Relaxed surfaces of GaCu3 (Fm-3m)

Miller indices refer to the conventional cell with roughly a = 5.8 Å. A slab's termination, or an adsorbate's site, needn't be the most stable one. Unless it was free, the lattice is the bulk crystal's, which may come from another functional.

A (110) slab (15 Cu and 5 Ga atoms), relaxed in r2SCAN:
20
Lattice="4.0967 0 0 0 5.7936 0 0 0 22.3334" pbc="T T F"
Ga 0 0 6.909
Cu 2.048 1.354 7.124
Cu 2.048 4.44 7.124
Cu 0 2.897 7.152
Ga 2.048 2.897 9.034
Cu 0 1.407 9.121
Cu 0 4.387 9.121
Cu 2.048 0 9.243
Ga 0 0 11.167
Cu 2.048 1.535 11.167
Cu 0 2.897 11.167
Cu 2.048 4.259 11.167
Cu 2.048 0 13.09
Cu 0 1.407 13.212
Cu 0 4.387 13.212
Ga 2.048 2.897 13.3
Cu 2.048 1.354 15.209
Cu 0 2.897 15.181
Cu 2.048 4.44 15.209
Ga 0 0 15.424

A (110) slab with H added as an adsorbate (30 Cu, 10 Ga and 1 H atoms), relaxed in r2SCAN with the first 24 atoms held:
41
Lattice="4.0967 5.7936 0 -4.0967 5.7936 0 0 0 22.3334" pbc="T T F"
Ga 0 0 5.659
Ga 0 5.794 5.659
Cu 0 2.897 5.902
Cu -2.048 4.44 5.874
Cu 2.048 4.44 5.874
Cu -2.048 7.147 5.874
Cu 2.048 7.147 5.874
Cu 0 8.69 5.902
Ga -2.048 2.897 7.784
Ga 2.048 2.897 7.784
Cu 0 1.407 7.871
Cu 0 4.387 7.871
Cu 0 7.2 7.871
Cu 0 10.181 7.871
Cu -2.048 5.794 7.993
Cu 2.048 5.794 7.993
Ga 0 0 9.917
Cu 0 2.897 9.917
Cu -2.048 4.259 9.917
Cu 2.048 4.259 9.917
Ga 0 5.794 9.917
Cu -2.048 7.328 9.917
Cu 2.048 7.328 9.917
Cu 0 8.69 9.917
Cu 1.855 5.73 11.896
Cu -2.241 5.857 11.896
Cu -0.169 7.217 11.947
Cu -0.169 10.164 11.947
Cu -0.209 1.418 11.973
Ga 1.869 2.897 11.988
Cu -0.209 4.375 11.973
Ga 1.881 8.69 12.082
Cu -0.097 8.69 13.926
Cu -0.203 2.897 14.002
Cu 1.848 4.34 14.044
Cu -2.201 4.489 13.961
Cu 1.896 7.098 13.961
Cu -2.249 7.247 14.044
Ga 3.915 5.741 14.142
Ga -0.182 5.847 14.142
H 1.284 2.897 14.889

A (110) slab with H added as an adsorbate (30 Cu, 10 Ga and 1 H atoms), relaxed in r2SCAN with the first 24 atoms held:
41
Lattice="4.0967 5.7936 0 -4.0967 5.7936 0 0 0 22.3334" pbc="T T F"
Ga 0 0 5.659
Ga 0 5.794 5.659
Cu 0 2.897 5.902
Cu -2.048 4.44 5.874
Cu 2.048 4.44 5.874
Cu -2.048 7.147 5.874
Cu 2.048 7.147 5.874
Cu 0 8.69 5.902
Ga -2.048 2.897 7.784
Ga 2.048 2.897 7.784
Cu 0 1.407 7.871
Cu 0 4.387 7.871
Cu 0 7.2 7.871
Cu 0 10.181 7.871
Cu -2.048 5.794 7.993
Cu 2.048 5.794 7.993
Ga 0 0 9.917
Cu 0 2.897 9.917
Cu -2.048 4.259 9.917
Cu 2.048 4.259 9.917
Ga 0 5.794 9.917
Cu -2.048 7.328 9.917
Cu 2.048 7.328 9.917
Cu 0 8.69 9.917
Cu 2.038 5.727 11.897
Cu -2.059 5.86 11.897
Cu 0.018 7.212 11.943
Cu 0.018 10.169 11.943
Cu -0.032 1.419 11.969
Ga 2.045 2.897 11.992
Cu -0.032 4.374 11.969
Ga -2.044 2.897 12.091
Cu -0.014 8.69 13.913
Cu -0.124 2.897 14.004
Cu 1.927 4.338 14.047
Cu -2.123 4.497 13.963
Cu 1.974 7.09 13.963
Cu -2.17 7.249 14.047
Ga 3.991 5.742 14.142
Ga -0.106 5.845 14.142
H 1.364 2.897 14.891

A (110) slab with H added as an adsorbate (30 Cu, 10 Ga and 1 H atoms), relaxed in r2SCAN with the first 24 atoms held:
41
Lattice="4.0967 5.7936 0 -4.0967 5.7936 0 0 0 22.3334" pbc="T T F"
Ga 0 0 5.659
Ga 0 5.794 5.659
Cu 0 2.897 5.902
Cu -2.048 4.44 5.874
Cu 2.048 4.44 5.874
Cu -2.048 7.147 5.874
Cu 2.048 7.147 5.874
Cu 0 8.69 5.902
Ga -2.048 2.897 7.784
Ga 2.048 2.897 7.784
Cu 0 1.407 7.871
Cu 0 4.387 7.871
Cu 0 7.2 7.871
Cu 0 10.181 7.871
Cu -2.048 5.794 7.993
Cu 2.048 5.794 7.993
Ga 0 0 9.917
Cu 0 2.897 9.917
Cu -2.048 4.259 9.917
Cu 2.048 4.259 9.917
Ga 0 5.794 9.917
Cu -2.048 7.328 9.917
Cu 2.048 7.328 9.917
Cu 0 8.69 9.917
Cu -2.048 5.834 11.888
Cu 2.048 5.754 11.888
Cu -0.01 1.424 11.969
Ga 2.048 2.897 11.982
Cu -0.01 4.369 11.969
Cu 0.01 7.218 11.969
Cu 0.01 10.163 11.969
Ga -2.048 2.897 12.066
Cu -0.002 2.897 13.977
Cu 2.048 4.387 14.016
Cu -2.048 4.455 13.963
Cu 2.048 7.132 13.963
Cu -2.048 7.201 14.016
Cu 0.002 8.69 13.977
Ga 0 0 14.144
Ga 0 5.794 14.144
H 2.048 2.897 14.846

A (110) slab with H added as an adsorbate (30 Cu, 10 Ga and 1 H atoms), relaxed in r2SCAN with the first 24 atoms held:
41
Lattice="4.0967 5.7936 0 -4.0967 5.7936 0 0 0 22.3334" pbc="T T F"
Ga 0 0 5.659
Ga 0 5.794 5.659
Cu 0 2.897 5.902
Cu -2.048 4.44 5.874
Cu 2.048 4.44 5.874
Cu -2.048 7.147 5.874
Cu 2.048 7.147 5.874
Cu 0 8.69 5.902
Ga -2.048 2.897 7.784
Ga 2.048 2.897 7.784
Cu 0 1.407 7.871
Cu 0 4.387 7.871
Cu 0 7.2 7.871
Cu 0 10.181 7.871
Cu -2.048 5.794 7.993
Cu 2.048 5.794 7.993
Ga 0 0 9.917
Cu 0 2.897 9.917
Cu -2.048 4.259 9.917
Cu 2.048 4.259 9.917
Ga 0 5.794 9.917
Cu -2.048 7.328 9.917
Cu 2.048 7.328 9.917
Cu 0 8.69 9.917
Cu -2.048 5.794 11.888
Cu 2.048 5.794 11.888
Cu 0 7.234 11.902
Cu 0 10.147 11.902
Cu 0 1.409 11.973
Cu 0 4.384 11.973
Ga -2.026 2.897 12.076
Ga 2.026 2.897 12.076
Cu 0 8.69 13.898
Cu 0 2.897 13.979
Cu -2.004 4.437 14.006
Cu 2.004 4.437 14.006
Cu -2.092 7.15 14.006
Cu 2.092 7.15 14.006
Ga 0 5.899 14.117
Ga 0 11.482 14.117
H 0 2.897 15.48

A (110) slab (30 Cu and 10 Ga atoms), relaxed in r2SCAN with the first 24 atoms held:
40
Lattice="4.0967 5.7936 0 -4.0967 5.7936 0 0 0 22.3334" pbc="T T F"
Ga 0 0 5.659
Ga 0 5.794 5.659
Cu 0 2.897 5.902
Cu -2.048 4.44 5.874
Cu 2.048 4.44 5.874
Cu -2.048 7.147 5.874
Cu 2.048 7.147 5.874
Cu 0 8.69 5.902
Ga -2.048 2.897 7.784
Ga 2.048 2.897 7.784
Cu 0 1.407 7.871
Cu 0 4.387 7.871
Cu 0 7.2 7.871
Cu 0 10.181 7.871
Cu -2.048 5.794 7.993
Cu 2.048 5.794 7.993
Ga 0 0 9.917
Cu 0 2.897 9.917
Cu -2.048 4.259 9.917
Cu 2.048 4.259 9.917
Ga 0 5.794 9.917
Cu -2.048 7.328 9.917
Cu 2.048 7.328 9.917
Cu 0 8.69 9.917
Cu -2.204 5.803 11.843
Cu 1.892 5.784 11.843
Cu -0.163 1.399 11.97
Ga 1.893 2.897 12.044
Cu -0.163 4.395 11.97
Cu -0.151 7.196 11.963
Cu -0.151 10.185 11.963
Ga 1.895 8.69 12.051
Cu -0.169 2.897 13.933
Cu 1.887 4.433 13.949
Cu -2.205 4.456 13.945
Cu 1.892 7.131 13.945
Cu -2.21 7.155 13.949
Cu -0.147 8.69 13.931
Ga -0.159 5.801 14.183
Ga 3.938 5.786 14.183

A (110) slab with S added as an adsorbate (30 Cu, 10 Ga and 1 S atoms), relaxed in r2SCAN with the first 24 atoms held:
41
Lattice="4.0967 5.7936 0 -4.0967 5.7936 0 0 0 22.3334" pbc="T T F"
Ga 0 0 5.659
Ga 0 5.794 5.659
Cu 0 2.897 5.902
Cu -2.048 4.44 5.874
Cu 2.048 4.44 5.874
Cu -2.048 7.147 5.874
Cu 2.048 7.147 5.874
Cu 0 8.69 5.902
Ga -2.048 2.897 7.784
Ga 2.048 2.897 7.784
Cu 0 1.407 7.871
Cu 0 4.387 7.871
Cu 0 7.2 7.871
Cu 0 10.181 7.871
Cu -2.048 5.794 7.993
Cu 2.048 5.794 7.993
Ga 0 0 9.917
Cu 0 2.897 9.917
Cu -2.048 4.259 9.917
Cu 2.048 4.259 9.917
Ga 0 5.794 9.917
Cu -2.048 7.328 9.917
Cu 2.048 7.328 9.917
Cu 0 8.69 9.917
Cu -2.02 5.787 11.876
Cu 2.077 5.8 11.876
Cu 0.021 1.445 11.963
Ga -1.998 2.897 12.038
Ga 2.047 2.897 12.022
Cu 0.021 4.348 11.963
Cu 0.036 7.277 11.976
Cu 0.036 10.103 11.976
Cu 2.252 4.352 13.951
Cu -1.844 4.572 14.032
Cu 2.252 7.015 14.032
Cu -1.845 7.235 13.951
Cu 0.096 2.897 14.074
Ga -3.894 5.79 14.072
Ga 0.203 5.797 14.072
Cu 0.315 8.69 14.101
S -1.839 2.897 15.505

A (110) slab with S added as an adsorbate (30 Cu, 10 Ga and 1 S atoms), relaxed in r2SCAN with the first 24 atoms held:
41
Lattice="4.0967 5.7936 0 -4.0967 5.7936 0 0 0 22.3334" pbc="T T F"
Ga 0 0 5.659
Ga 0 5.794 5.659
Cu 0 2.897 5.902
Cu -2.048 4.44 5.874
Cu 2.048 4.44 5.874
Cu -2.048 7.147 5.874
Cu 2.048 7.147 5.874
Cu 0 8.69 5.902
Ga -2.048 2.897 7.784
Ga 2.048 2.897 7.784
Cu 0 1.407 7.871
Cu 0 4.387 7.871
Cu 0 7.2 7.871
Cu 0 10.181 7.871
Cu -2.048 5.794 7.993
Cu 2.048 5.794 7.993
Ga 0 0 9.917
Cu 0 2.897 9.917
Cu -2.048 4.259 9.917
Cu 2.048 4.259 9.917
Ga 0 5.794 9.917
Cu -2.048 7.328 9.917
Cu 2.048 7.328 9.917
Cu 0 8.69 9.917
Cu -2.154 5.814 11.875
Cu 1.906 5.865 11.882
Cu -0.152 7.252 11.912
Cu -0.104 1.365 11.999
Ga 1.919 2.859 12.038
Cu -0.106 4.374 11.957
Ga 1.951 8.634 12.049
Cu -0.133 10.197 11.969
Cu -1.964 4.422 13.901
Cu 1.984 4.448 13.886
Cu 0.007 8.629 13.94
Cu 0.014 3.025 13.951
Ga 0.009 5.93 14.12
Cu -2.162 7.13 14.072
Cu 2.193 7.136 14.103
Ga 0.017 11.156 14.384
S 0.02 1.542 15.577
